Relaxed structures from a DFT study of CH3C(CH)NC adsorbed on Ni/Si-terminated NiSi(111)

They can include metastable forms and reference structures, such as a clean host or a free molecule. Learned potentials proposed many of the starting structures, and made any amorphous part.

A slab (C4H4NNi42Si48), relaxed in rev-vdW-DF2 with the first 51 atoms held:
99
Lattice="12.2077 0 0 -3.6401 9.4845 0 0 0 25" pbc="T T F"
Si 10.925 0.632 6
Si 5.643 3.794 6
Si 0.36 6.955 6
Ni 10.224 2.833 6.214
Ni 4.942 5.995 6.214
Ni -0.341 9.156 6.214
Si 5.426 0.475 6.349
Si 0.144 3.637 6.349
Si 7.069 6.798 6.349
Si 1.746 1.488 6.425
Si 8.671 4.65 6.425
Si 3.389 7.811 6.425
Ni 3.874 2.291 6.56
Ni -1.409 5.453 6.56
Ni 5.516 8.614 6.56
Si 8.455 1.331 6.774
Si 3.172 4.492 6.774
Si -2.11 7.654 6.774
Ni 6.365 2.25 7.511
Ni 1.083 5.412 7.511
Ni 8.008 8.573 7.511
Ni -0.119 1.743 7.78
Ni 6.806 4.905 7.78
Ni 1.523 8.066 7.78
Si 9.998 2.662 8.517
Si 4.716 5.824 8.517
Si -0.567 8.985 8.517
Ni 2.372 1.702 8.731
Ni 9.297 4.863 8.731
Ni 4.015 8.025 8.731
Si 6.102 0.357 8.942
Si 4.499 2.505 8.866
Si 0.82 3.518 8.942
Si -0.783 5.667 8.866
Si 7.745 6.68 8.942
Si 6.142 8.828 8.866
Ni 8.229 1.16 9.077
Ni 2.947 4.321 9.077
Ni -2.336 7.483 9.077
Si 0.603 0.2 9.291
Si 7.528 3.361 9.291
Si 2.246 6.522 9.291
Ni 10.721 1.119 10.028
Ni 5.438 4.28 10.028
Ni 0.156 7.441 10.028
Ni 4.236 0.612 10.296
Ni -1.046 3.773 10.296
Ni 5.879 6.934 10.296
Si 2.147 1.531 11.033
Si 9.072 4.692 11.033
Si 3.789 7.854 11.033
Ni 8.36 6.891 11.229
Ni 6.706 0.568 11.295
Ni 1.423 3.737 11.263
Si 8.866 1.347 11.416
Si 5.217 2.399 11.374
Si 3.581 4.535 11.401
Si -1.705 7.705 11.412
Si -0.131 5.55 11.482
Si 6.811 8.698 11.458
Ni 0.378 0.041 11.604
Ni 7.349 3.18 11.576
Ni 2.021 6.318 11.551
Si -0.313 2.235 11.83
Si 6.592 5.391 11.802
Si 1.294 8.53 11.823
Ni 2.808 0.006 12.61
Ni 3.347 2.583 12.634
Ni 9.819 3.147 12.562
Ni 4.395 6.263 12.718
Ni -2.028 5.796 12.826
Ni 4.922 8.921 12.842
Ni 5.84 2.481 13.571
Si 8.152 6.611 13.614
Si 6.542 0.234 13.677
Si 1.148 3.625 13.687
Ni 0.406 5.809 13.721
Ni 7.311 8.85 13.675
Si 7.916 3.271 13.938
Si 2.484 6.716 13.864
Si 9.493 1.252 14.011
Si 4.297 4.213 14.015
Ni 6.412 5.023 14
Si -1.142 7.581 14.034
Si -2.763 9.412 13.998
Ni -0.501 2.003 14.101
Ni 0.998 8.365 14.055
Si 4.164 1.111 14.241
Si 5.825 7.249 14.307
Si -1.207 4.217 14.352
C 2.752 3.202 14.51
N 3.014 2.101 15.377
C 0.708 1.23 15.489
C 2.044 1.355 15.958
H 0.065 0.733 16.23
H 3.603 0.427 17.133
C 2.506 0.499 17.105
H -1.57 8.975 17.068
H 2.179 0.973 18.047

A slab (C4H4NNi42Si48), relaxed in rev-vdW-DF2 with the first 51 atoms held:
99
Lattice="12.2077 0 0 -3.6401 9.4845 0 0 0 25" pbc="T T F"
Si 10.925 0.632 6
Si 5.643 3.794 6
Si 0.36 6.955 6
Ni 10.224 2.833 6.214
Ni 4.942 5.995 6.214
Ni -0.341 9.156 6.214
Si 5.426 0.475 6.349
Si 0.144 3.637 6.349
Si 7.069 6.798 6.349
Si 1.746 1.488 6.425
Si 8.671 4.65 6.425
Si 3.389 7.811 6.425
Ni 3.874 2.291 6.56
Ni -1.409 5.453 6.56
Ni 5.516 8.614 6.56
Si 8.455 1.331 6.774
Si 3.172 4.492 6.774
Si -2.11 7.654 6.774
Ni 6.365 2.25 7.511
Ni 1.083 5.412 7.511
Ni 8.008 8.573 7.511
Ni -0.119 1.743 7.78
Ni 6.806 4.905 7.78
Ni 1.523 8.066 7.78
Si 9.998 2.662 8.517
Si 4.716 5.824 8.517
Si -0.567 8.985 8.517
Ni 2.372 1.702 8.731
Ni 9.297 4.863 8.731
Ni 4.015 8.025 8.731
Si 6.102 0.357 8.942
Si 4.499 2.505 8.866
Si 0.82 3.518 8.942
Si -0.783 5.667 8.866
Si 7.745 6.68 8.942
Si 6.142 8.828 8.866
Ni 8.229 1.16 9.077
Ni 2.947 4.321 9.077
Ni -2.336 7.483 9.077
Si 0.603 0.2 9.291
Si 7.528 3.361 9.291
Si 2.246 6.522 9.291
Ni 10.721 1.119 10.028
Ni 5.438 4.28 10.028
Ni 0.156 7.441 10.028
Ni 4.236 0.612 10.296
Ni -1.046 3.773 10.296
Ni 5.879 6.934 10.296
Si 2.147 1.531 11.033
Si 9.072 4.692 11.033
Si 3.789 7.854 11.033
Ni 1.433 3.716 11.239
Ni 8.367 6.887 11.23
Ni 6.688 0.553 11.335
Si 8.86 1.345 11.392
Si 5.159 2.388 11.441
Si 3.559 4.492 11.393
Si -1.699 7.678 11.408
Si -0.091 5.534 11.48
Si 6.818 8.692 11.487
Ni 0.376 0.005 11.592
Ni 7.317 3.154 11.551
Ni 2.043 6.355 11.597
Si -0.33 2.226 11.802
Si 6.651 5.381 11.789
Si 1.271 8.554 11.868
Ni 4.555 6.245 12.402
Ni 9.744 3.138 12.606
Ni -0.856 9.475 12.618
Ni -1.979 5.745 12.82
Ni 4.882 8.87 12.784
Ni 3.28 2.66 12.856
Si 1.247 3.392 13.636
Si 8.193 6.65 13.614
Ni 5.741 2.693 13.674
Ni 0.511 5.679 13.707
Ni 7.315 8.831 13.747
Si 7.019 0.864 13.844
Si 7.868 3.529 13.877
Si 0.884 0.114 13.955
Si 9.489 1.199 13.973
Ni -0.553 1.889 14.001
Si 4.187 4.489 14.017
Ni 6.357 5.198 14.009
Si 2.71 6.375 13.98
Si -1.204 7.488 14.044
Si 4.276 1.032 14.108
Ni 0.904 8.156 14.082
Si -1.053 4.119 14.261
Si 5.666 7.337 14.39
C 3.866 7.852 14.523
N 3.166 8.997 15.024
C 4.52 0.071 15.677
C 2.033 8.782 15.853
H 0.096 9.427 16.429
H 2.852 7.023 16.824
C 2.247 7.91 17.059
H 1.287 7.582 17.478
H 2.794 8.485 17.825

A slab (C4H4NNi42Si48), relaxed in rev-vdW-DF2 with the first 51 atoms held:
99
Lattice="12.2077 0 0 -3.6401 9.4845 0 0 0 25" pbc="T T F"
Si 10.925 0.632 6
Si 5.643 3.794 6
Si 0.36 6.955 6
Ni 10.224 2.833 6.214
Ni 4.942 5.995 6.214
Ni -0.341 9.156 6.214
Si 5.426 0.475 6.349
Si 0.144 3.637 6.349
Si 7.069 6.798 6.349
Si 1.746 1.488 6.425
Si 8.671 4.65 6.425
Si 3.389 7.811 6.425
Ni 3.874 2.291 6.56
Ni -1.409 5.453 6.56
Ni 5.516 8.614 6.56
Si 8.455 1.331 6.774
Si 3.172 4.492 6.774
Si -2.11 7.654 6.774
Ni 6.365 2.25 7.511
Ni 1.083 5.412 7.511
Ni 8.008 8.573 7.511
Ni -0.119 1.743 7.78
Ni 6.806 4.905 7.78
Ni 1.523 8.066 7.78
Si 9.998 2.662 8.517
Si 4.716 5.824 8.517
Si -0.567 8.985 8.517
Ni 2.372 1.702 8.731
Ni 9.297 4.863 8.731
Ni 4.015 8.025 8.731
Si 6.102 0.357 8.942
Si 4.499 2.505 8.866
Si 0.82 3.518 8.942
Si -0.783 5.667 8.866
Si 7.745 6.68 8.942
Si 6.142 8.828 8.866
Ni 8.229 1.16 9.077
Ni 2.947 4.321 9.077
Ni -2.336 7.483 9.077
Si 0.603 0.2 9.291
Si 7.528 3.361 9.291
Si 2.246 6.522 9.291
Ni 10.721 1.119 10.028
Ni 5.438 4.28 10.028
Ni 0.156 7.441 10.028
Ni 4.236 0.612 10.296
Ni -1.046 3.773 10.296
Ni 5.879 6.934 10.296
Si 2.147 1.531 11.033
Si 9.072 4.692 11.033
Si 3.789 7.854 11.033
Ni 1.441 3.716 11.213
Ni 8.372 6.889 11.231
Ni 6.723 0.577 11.258
Si 8.863 1.346 11.394
Si 3.574 4.5 11.409
Si -1.716 7.691 11.417
Ni 0.397 0.01 11.547
Si 5.178 2.388 11.463
Si -0.114 5.52 11.473
Si 6.85 8.686 11.52
Ni 7.306 3.177 11.589
Ni 2.04 6.322 11.575
Si 1.359 8.543 11.724
Si -0.321 2.207 11.795
Si 6.629 5.401 11.792
Ni 9.739 3.143 12.54
Ni 4.518 6.283 12.511
Ni -0.745 9.452 12.555
Ni 3.291 2.611 12.817
Ni 4.954 8.913 12.833
Ni -1.991 5.802 12.88
Si 1.25 3.376 13.614
Si 8.189 6.66 13.642
Si 6.627 0.326 13.684
Ni 5.731 2.513 13.729
Ni 0.489 5.636 13.704
Ni 7.291 8.863 13.847
Si -0.849 7.496 13.901
Ni 1.424 8.073 13.864
Si 9.4 1.246 13.999
Ni -0.64 1.909 13.971
Si 7.863 3.246 13.951
Si 4.264 4.354 14.012
Ni 6.441 5.026 13.98
Si 2.649 6.154 13.967
Si 4.24 0.893 14.155
Si -1.099 4.098 14.237
Si 5.807 7.199 14.269
C -1.442 9.162 14.485
Si 0.474 0.156 14.955
N 3.096 0.359 15.412
C 2.47 0.935 16.5
C 1.097 0.803 16.565
H 3.884 2.488 16.946
H 0.542 1.24 17.396
C 3.345 1.675 17.462
H 4.106 1.005 17.891
H 2.753 2.111 18.274

A slab (C4H4NNi42Si48), relaxed in rev-vdW-DF2 with the first 51 atoms held:
99
Lattice="12.2077 0 0 -3.6401 9.4845 0 0 0 25" pbc="T T F"
Si 10.925 0.632 6
Si 5.643 3.794 6
Si 0.36 6.955 6
Ni 10.224 2.833 6.214
Ni 4.942 5.995 6.214
Ni -0.341 9.156 6.214
Si 5.426 0.475 6.349
Si 0.144 3.637 6.349
Si 7.069 6.798 6.349
Si 1.746 1.488 6.425
Si 8.671 4.65 6.425
Si 3.389 7.811 6.425
Ni 3.874 2.291 6.56
Ni -1.409 5.453 6.56
Ni 5.516 8.614 6.56
Si 8.455 1.331 6.774
Si 3.172 4.492 6.774
Si -2.11 7.654 6.774
Ni 6.365 2.25 7.511
Ni 1.083 5.412 7.511
Ni 8.008 8.573 7.511
Ni -0.119 1.743 7.78
Ni 6.806 4.905 7.78
Ni 1.523 8.066 7.78
Si 9.998 2.662 8.517
Si 4.716 5.824 8.517
Si -0.567 8.985 8.517
Ni 2.372 1.702 8.731
Ni 9.297 4.863 8.731
Ni 4.015 8.025 8.731
Si 6.102 0.357 8.942
Si 4.499 2.505 8.866
Si 0.82 3.518 8.942
Si -0.783 5.667 8.866
Si 7.745 6.68 8.942
Si 6.142 8.828 8.866
Ni 8.229 1.16 9.077
Ni 2.947 4.321 9.077
Ni -2.336 7.483 9.077
Si 0.603 0.2 9.291
Si 7.528 3.361 9.291
Si 2.246 6.522 9.291
Ni 10.721 1.119 10.028
Ni 5.438 4.28 10.028
Ni 0.156 7.441 10.028
Ni 4.236 0.612 10.296
Ni -1.046 3.773 10.296
Ni 5.879 6.934 10.296
Si 2.147 1.531 11.033
Si 9.072 4.692 11.033
Si 3.789 7.854 11.033
Ni 6.738 0.55 11.229
Ni 1.425 3.723 11.273
Ni 8.334 6.886 11.285
Si 8.857 1.332 11.421
Si 3.577 4.499 11.421
Si -0.095 5.554 11.441
Si -1.724 7.662 11.395
Si 6.781 8.715 11.417
Si 5.17 2.355 11.479
Ni 0.388 0.02 11.566
Ni 7.311 3.147 11.578
Ni 2.038 6.321 11.59
Si -0.317 2.222 11.841
Si 6.571 5.375 11.787
Si 1.367 8.543 11.783
Ni 9.774 3.12 12.536
Ni 4.481 6.308 12.55
Ni -0.717 9.425 12.453
Ni 3.29 2.585 12.849
Ni -1.984 5.777 12.796
Ni 4.966 8.972 12.937
Ni 7.516 8.62 13.52
Si 6.551 0.293 13.646
Ni 5.674 2.496 13.729
Si 1.257 3.379 13.66
Ni 0.463 5.638 13.698
Si 8.191 6.387 13.663
Si 7.694 3.416 13.894
Si -2.555 9.31 13.863
Ni -0.276 1.614 14.023
Si 4.132 4.38 14.047
Ni 6.276 5.065 13.997
Si 2.592 6.346 13.964
Si -0.977 7.501 14.011
Ni 1.193 8.147 13.975
Si -1.121 4.119 14.104
Si 4.178 0.844 14.247
Si 5.856 7.248 14.233
Si 9.577 0.873 14.394
C 9.245 2.709 14.536
N 10.157 3.347 15.469
C 10.791 1.049 15.792
C 11.007 2.401 16.084
H 11.323 0.277 16.348
H 0.178 3.896 16.801
C -0.261 2.937 17.119
H 0.547 2.225 17.329
H -0.82 3.13 18.05

A slab (C4H4NNi42Si48), relaxed in rev-vdW-DF2 with the first 51 atoms held:
99
Lattice="12.2077 0 0 -3.6401 9.4845 0 0 0 25" pbc="T T F"
Si 10.925 0.632 6
Si 5.643 3.794 6
Si 0.36 6.955 6
Ni 10.224 2.833 6.214
Ni 4.942 5.995 6.214
Ni -0.341 9.156 6.214
Si 5.426 0.475 6.349
Si 0.144 3.637 6.349
Si 7.069 6.798 6.349
Si 1.746 1.488 6.425
Si 8.671 4.65 6.425
Si 3.389 7.811 6.425
Ni 3.874 2.291 6.56
Ni -1.409 5.453 6.56
Ni 5.516 8.614 6.56
Si 8.455 1.331 6.774
Si 3.172 4.492 6.774
Si -2.11 7.654 6.774
Ni 6.365 2.25 7.511
Ni 1.083 5.412 7.511
Ni 8.008 8.573 7.511
Ni -0.119 1.743 7.78
Ni 6.806 4.905 7.78
Ni 1.523 8.066 7.78
Si 9.998 2.662 8.517
Si 4.716 5.824 8.517
Si -0.567 8.985 8.517
Ni 2.372 1.702 8.731
Ni 9.297 4.863 8.731
Ni 4.015 8.025 8.731
Si 6.102 0.357 8.942
Si 4.499 2.505 8.866
Si 0.82 3.518 8.942
Si -0.783 5.667 8.866
Si 7.745 6.68 8.942
Si 6.142 8.828 8.866
Ni 8.229 1.16 9.077
Ni 2.947 4.321 9.077
Ni -2.336 7.483 9.077
Si 0.603 0.2 9.291
Si 7.528 3.361 9.291
Si 2.246 6.522 9.291
Ni 10.721 1.119 10.028
Ni 5.438 4.28 10.028
Ni 0.156 7.441 10.028
Ni 4.236 0.612 10.296
Ni -1.046 3.773 10.296
Ni 5.879 6.934 10.296
Si 2.147 1.531 11.033
Si 9.072 4.692 11.033
Si 3.789 7.854 11.033
Ni 6.719 0.566 11.232
Ni 8.37 6.872 11.204
Ni 1.431 3.726 11.259
Si 8.858 1.346 11.411
Si 3.576 4.504 11.418
Si -1.706 7.674 11.409
Si 5.171 2.374 11.478
Si -0.119 5.541 11.466
Si 6.816 8.689 11.484
Ni 0.38 0.002 11.578
Ni 7.318 3.196 11.626
Ni 2.022 6.326 11.57
Si -0.309 2.219 11.77
Si 6.59 5.393 11.816
Si 1.322 8.546 11.789
Ni 4.483 6.295 12.536
Ni -0.79 9.465 12.536
Ni 9.782 3.125 12.561
Ni -2.015 5.799 12.825
Ni 4.923 8.926 12.831
Ni 3.279 2.626 12.865
Si 6.536 0.258 13.617
Si 8.21 6.688 13.59
Ni 5.71 2.511 13.693
Si 1.214 3.455 13.652
Ni 0.423 5.686 13.683
Ni 7.367 8.853 13.73
Si 0.948 0.045 13.938
Ni -0.49 1.851 13.942
Si 2.56 6.357 13.924
Si 9.527 1.185 14.027
Si 7.891 2.985 13.984
Si -1.069 7.565 14.026
Ni 1.135 8.183 13.983
Si 4.2 4.418 14.052
Ni 6.39 5.106 14.061
Si 4.182 0.907 14.239
Si 5.797 7.278 14.248
Si -1.191 4.132 14.278
C 7.894 4.532 15.101
C -1.488 4.152 16.1
N 8.421 4.86 16.196
H -0.599 3.942 16.706
C 9.585 4.465 16.807
C 9.537 4.501 18.308
H 8.741 3.835 18.678
H 10.493 4.192 18.745
H 9.292 5.516 18.655
